Relaxed structures: Fm-3m TiN(100) on Fm-3m Rb2Te(111)

14 cells of TiN(100) on 4 of Rb2Te(111), with [011] along [10-1]; the film is strained by +0.3% and −0.8% in the plane and +0.3% along its normal. The learned potential PET-MAD placed the film on the substrate, for up to three pairs of terminations. DFT then relaxed up to 6 Å on each side of the interface, with the rest of the substrate held and the rest of the film rigid, and the same atoms of each slab alone.

The interface (84 N, 32 Rb, 16 Te and 84 Ti atoms), relaxed in r2SCAN+rVV10:
216
Lattice="6.0023 0 0 0 20.7924 0 0 0 43.2" pbc="T T F"
Rb 6 3.47 6.669
Rb 2.999 8.668 6.669
Rb 6 13.866 6.669
Rb 2.999 19.064 6.669
Te 6 0.004 7.85
Te 2.999 5.203 7.85
Te 6 10.401 7.85
Te 2.999 15.599 7.85
Rb 3.005 1.74 9.117
Rb 0.004 6.938 9.117
Rb 3.005 12.136 9.117
Rb 0.004 17.334 9.117
Rb 0 0 11.552
Rb 3.001 5.198 11.552
Rb 0 10.396 11.552
Rb 3.001 15.594 11.552
Te 3.001 1.733 12.777
Te 0 6.931 12.777
Te 3.001 12.129 12.777
Te 0 17.327 12.777
Rb 0 3.465 14.003
Rb 3.001 8.664 14.003
Rb 0 13.862 14.003
Rb 3.001 19.06 14.003
Rb 3.001 1.733 16.453
Rb 0 6.931 16.453
Rb 3.001 12.129 16.453
Rb 0 17.327 16.453
Te 0 3.465 17.678
Te 3.001 8.664 17.678
Te 0 13.862 17.678
Te 3.001 19.06 17.678
Rb 0 0 18.904
Rb 3.001 5.198 18.904
Rb 0 10.396 18.904
Rb 3.001 15.594 18.904
Rb 3.015 8.682 21.337
Rb 0.01 13.864 21.307
Rb 3.011 19.02 21.319
Rb 0.011 3.442 21.351
Te 3.015 5.188 22.49
Te 0.018 10.434 22.467
Te 3.013 15.591 22.45
Te 0.012 20.738 22.482
Rb 0.012 6.929 23.046
Rb 3.011 1.676 23.091
Rb 3.017 12.163 23.067
Rb 0.008 17.304 23.124
N 1.563 0.902 25.894
N 4.53 0.902 25.897
N 1.54 3.85 25.901
N 4.553 3.85 25.899
N 1.531 6.839 25.871
N 4.561 6.839 25.87
N 1.558 9.799 25.921
N 4.535 9.799 25.924
N 1.555 12.774 25.86
N 4.538 12.773 25.86
N 1.53 15.752 25.922
N 4.563 15.752 25.919
N 1.545 18.704 25.874
N 4.548 18.704 25.874
Ti 3.045 5.344 25.956
Ti 0.044 11.275 25.988
Ti 3.046 14.293 26.027
Ti 3.045 17.217 26.041
Ti 0.045 20.216 25.969
Ti 0.045 2.37 26.065
Ti 3.047 2.393 26.124
Ti 0.046 5.326 26.079
Ti 0.046 8.348 26.086
Ti 3.046 8.316 26.064
Ti 3.047 11.27 26.108
Ti 0.046 14.257 26.058
Ti 0.046 17.227 26.134
Ti 3.047 20.186 26.062
N 0.045 2.381 28.037
N 0.045 5.346 28.04
N 3.046 5.348 28.003
N 0.045 8.311 28.048
N 3.047 8.319 28.034
N 0.045 11.293 28.013
N 0.045 14.258 28.029
N 3.047 14.252 28.024
N 3.047 17.235 28.031
N 0.045 20.196 28.006
N 3.046 20.197 28.03
Ti 1.536 0.877 28.068
Ti 4.557 0.877 28.069
N 3.047 2.372 28.067
Ti 1.554 3.875 28.073
Ti 4.539 3.876 28.073
Ti 1.556 6.821 28.06
Ti 4.537 6.82 28.059
Ti 1.538 9.808 28.078
Ti 4.555 9.808 28.078
N 3.046 11.288 28.057
Ti 1.542 12.773 28.056
Ti 4.551 12.773 28.057
Ti 1.554 15.736 28.078
Ti 4.538 15.736 28.077
N 0.045 17.227 28.074
Ti 1.541 18.726 28.064
Ti 4.552 18.726 28.064
Ti 0.046 2.372 30.133
Ti 3.047 2.379 30.136
Ti 0.046 5.347 30.126
Ti 3.047 5.347 30.124
Ti 0.045 8.321 30.131
Ti 3.047 8.314 30.131
Ti 0.045 11.286 30.126
Ti 3.047 11.287 30.131
Ti 0.046 14.257 30.128
Ti 3.047 14.26 30.125
Ti 0.046 17.229 30.137
Ti 3.047 17.224 30.131
Ti 0.045 20.201 30.122
Ti 3.047 20.199 30.125
N 1.546 0.89 30.181
N 4.548 0.891 30.181
N 1.546 3.863 30.182
N 4.548 3.862 30.182
N 1.546 6.831 30.177
N 4.548 6.831 30.177
N 1.546 9.802 30.185
N 4.547 9.802 30.185
N 1.546 12.773 30.176
N 4.548 12.773 30.176
N 1.547 15.742 30.185
N 4.547 15.742 30.185
N 1.547 18.715 30.179
N 4.547 18.715 30.179
Ti 1.546 0.892 32.285
Ti 4.547 0.892 32.285
N 0.048 2.376 32.255
N 3.049 2.376 32.255
Ti 1.546 3.862 32.285
Ti 4.547 3.862 32.285
N 0.048 5.347 32.255
N 3.049 5.347 32.255
Ti 1.546 6.833 32.285
Ti 4.547 6.833 32.285
N 0.048 8.317 32.255
N 3.049 8.317 32.255
Ti 1.546 9.803 32.285
Ti 4.547 9.803 32.285
N 0.048 11.287 32.255
N 3.049 11.287 32.255
Ti 1.546 12.774 32.285
Ti 4.547 12.774 32.285
N 0.048 14.258 32.255
N 3.049 14.258 32.255
Ti 1.546 15.744 32.285
Ti 4.547 15.744 32.285
N 0.048 17.228 32.255
N 3.049 17.228 32.255
Ti 1.546 18.714 32.285
Ti 4.547 18.714 32.285
N 0.048 20.198 32.255
N 3.049 20.198 32.255
N 1.549 0.891 34.386
N 4.55 0.891 34.386
Ti 0.046 2.376 34.366
Ti 3.047 2.376 34.366
N 1.549 3.861 34.386
N 4.55 3.861 34.386
Ti 0.046 5.346 34.366
Ti 3.047 5.346 34.366
N 1.549 6.831 34.386
N 4.55 6.831 34.386
Ti 0.046 8.316 34.366
Ti 3.047 8.316 34.366
N 1.549 9.802 34.386
N 4.55 9.802 34.386
Ti 0.046 11.287 34.366
Ti 3.047 11.287 34.366
N 1.549 12.772 34.386
N 4.55 12.772 34.386
Ti 0.046 14.257 34.366
Ti 3.047 14.257 34.366
N 1.549 15.742 34.386
N 4.55 15.742 34.386
Ti 0.046 17.227 34.366
Ti 3.047 17.227 34.366
N 1.549 18.713 34.386
N 4.55 18.713 34.386
Ti 0.046 20.198 34.366
Ti 3.047 20.198 34.366
Ti 1.549 0.89 36.37
Ti 4.55 0.89 36.37
Ti 1.549 3.86 36.37
Ti 4.55 3.86 36.37
Ti 1.549 6.831 36.37
Ti 4.55 6.831 36.37
Ti 1.549 9.801 36.37
Ti 4.55 9.801 36.37
Ti 1.549 12.772 36.37
Ti 4.55 12.772 36.37
Ti 1.549 15.742 36.37
Ti 4.55 15.742 36.37
Ti 1.549 18.712 36.37
Ti 4.55 18.712 36.37
N 0.05 2.377 36.554
N 3.051 2.377 36.554
N 0.05 5.348 36.554
N 3.051 5.348 36.554
N 0.05 8.318 36.554
N 3.051 8.318 36.554
N 0.05 11.288 36.554
N 3.051 11.288 36.554
N 0.05 14.259 36.554
N 3.051 14.259 36.554
N 0.05 17.229 36.554
N 3.051 17.229 36.554
N 0.05 20.199 36.554
N 3.051 20.199 36.554

The strained slab of Fm-3m TiN(100) alone (84 N and 84 Ti atoms), relaxed in r2SCAN+rVV10:
168
Lattice="6.0023 0 0 0 20.7924 0 0 0 24" pbc="T T F"
N 1.545 0.892 6.677
N 4.546 0.892 6.677
N 1.544 3.863 6.677
N 4.546 3.863 6.677
N 1.545 6.833 6.677
N 4.546 6.833 6.677
N 1.544 9.803 6.677
N 4.546 9.803 6.677
N 1.545 12.774 6.677
N 4.546 12.774 6.677
N 1.545 15.744 6.677
N 4.546 15.744 6.677
N 1.545 18.715 6.677
N 4.546 18.715 6.677
Ti 0.044 2.378 6.85
Ti 3.045 2.377 6.85
Ti 0.044 5.348 6.85
Ti 3.045 5.348 6.85
Ti 0.044 8.318 6.85
Ti 3.045 8.318 6.85
Ti 0.044 11.288 6.85
Ti 3.045 11.289 6.85
Ti 0.044 14.259 6.85
Ti 3.045 14.259 6.85
Ti 0.044 17.229 6.85
Ti 3.045 17.229 6.85
Ti 0.044 20.2 6.85
Ti 3.045 20.2 6.85
N 0.044 2.378 8.823
N 3.045 2.378 8.823
N 0.044 5.348 8.823
N 3.045 5.348 8.823
N 0.044 8.318 8.823
N 3.045 8.319 8.823
N 0.044 11.289 8.823
N 3.045 11.289 8.823
N 0.044 14.259 8.823
N 3.045 14.259 8.823
N 0.044 17.23 8.823
N 3.045 17.23 8.823
N 0.044 20.2 8.823
N 3.045 20.2 8.823
Ti 1.544 0.893 8.864
Ti 4.546 0.893 8.864
Ti 1.545 3.863 8.864
Ti 4.545 3.863 8.864
Ti 1.545 6.833 8.864
Ti 4.546 6.833 8.864
Ti 1.544 9.804 8.864
Ti 4.546 9.804 8.864
Ti 1.545 12.774 8.864
Ti 4.546 12.774 8.864
Ti 1.544 15.744 8.864
Ti 4.546 15.744 8.864
Ti 1.545 18.715 8.864
Ti 4.546 18.715 8.864
Ti 0.044 2.378 10.916
Ti 3.045 2.378 10.916
Ti 0.044 5.348 10.916
Ti 3.046 5.348 10.916
Ti 0.044 8.319 10.916
Ti 3.046 8.318 10.916
Ti 0.044 11.289 10.916
Ti 3.046 11.289 10.916
Ti 0.044 14.259 10.916
Ti 3.046 14.259 10.916
Ti 0.044 17.229 10.916
Ti 3.045 17.229 10.916
Ti 0.044 20.2 10.916
Ti 3.046 20.2 10.916
N 1.545 0.893 10.974
N 4.546 0.893 10.974
N 1.545 3.863 10.974
N 4.546 3.863 10.974
N 1.545 6.833 10.974
N 4.546 6.833 10.974
N 1.545 9.804 10.974
N 4.546 9.804 10.974
N 1.545 12.774 10.974
N 4.546 12.774 10.974
N 1.545 15.744 10.974
N 4.546 15.744 10.974
N 1.545 18.715 10.974
N 4.546 18.715 10.974
N 0.045 2.378 13.045
N 3.046 2.378 13.045
N 0.045 5.348 13.045
N 3.046 5.348 13.045
N 0.045 8.318 13.045
N 3.046 8.318 13.045
N 0.045 11.289 13.045
N 3.046 11.289 13.045
N 0.045 14.259 13.045
N 3.046 14.259 13.045
N 0.045 17.229 13.045
N 3.046 17.229 13.045
N 0.045 20.2 13.045
N 3.046 20.2 13.045
Ti 1.544 0.893 13.075
Ti 4.545 0.893 13.075
Ti 1.544 3.864 13.075
Ti 4.545 3.864 13.075
Ti 1.544 6.834 13.075
Ti 4.545 6.834 13.075
Ti 1.544 9.805 13.075
Ti 4.545 9.805 13.075
Ti 1.544 12.775 13.075
Ti 4.545 12.775 13.075
Ti 1.544 15.745 13.075
Ti 4.545 15.745 13.075
Ti 1.544 18.715 13.075
Ti 4.545 18.715 13.075
N 1.546 0.892 15.177
N 4.547 0.892 15.177
Ti 0.044 2.377 15.157
Ti 3.045 2.377 15.157
N 1.546 3.862 15.177
N 4.547 3.862 15.177
Ti 0.044 5.347 15.157
Ti 3.045 5.347 15.157
N 1.546 6.833 15.177
N 4.547 6.833 15.177
Ti 0.044 8.318 15.157
Ti 3.045 8.318 15.157
N 1.546 9.803 15.177
N 4.547 9.803 15.177
Ti 0.044 11.288 15.157
Ti 3.045 11.288 15.157
N 1.546 12.773 15.177
N 4.547 12.773 15.177
Ti 0.044 14.258 15.157
Ti 3.045 14.258 15.157
N 1.546 15.744 15.177
N 4.547 15.744 15.177
Ti 0.044 17.229 15.157
Ti 3.045 17.229 15.157
N 1.546 18.714 15.177
N 4.547 18.714 15.177
Ti 0.044 20.199 15.157
Ti 3.045 20.199 15.157
Ti 1.546 0.891 17.16
Ti 4.548 0.891 17.16
Ti 1.546 3.862 17.16
Ti 4.548 3.862 17.16
Ti 1.546 6.832 17.16
Ti 4.548 6.832 17.16
Ti 1.546 9.802 17.16
Ti 4.548 9.802 17.16
Ti 1.546 12.773 17.16
Ti 4.548 12.773 17.16
Ti 1.546 15.743 17.16
Ti 4.548 15.743 17.16
Ti 1.546 18.713 17.16
Ti 4.548 18.713 17.16
N 0.047 2.378 17.345
N 3.048 2.378 17.345
N 0.047 5.349 17.345
N 3.048 5.349 17.345
N 0.047 8.319 17.345
N 3.048 8.319 17.345
N 0.047 11.29 17.345
N 3.048 11.29 17.345
N 0.047 14.26 17.345
N 3.048 14.26 17.345
N 0.047 17.23 17.345
N 3.048 17.23 17.345
N 0.047 20.201 17.345
N 3.048 20.201 17.345
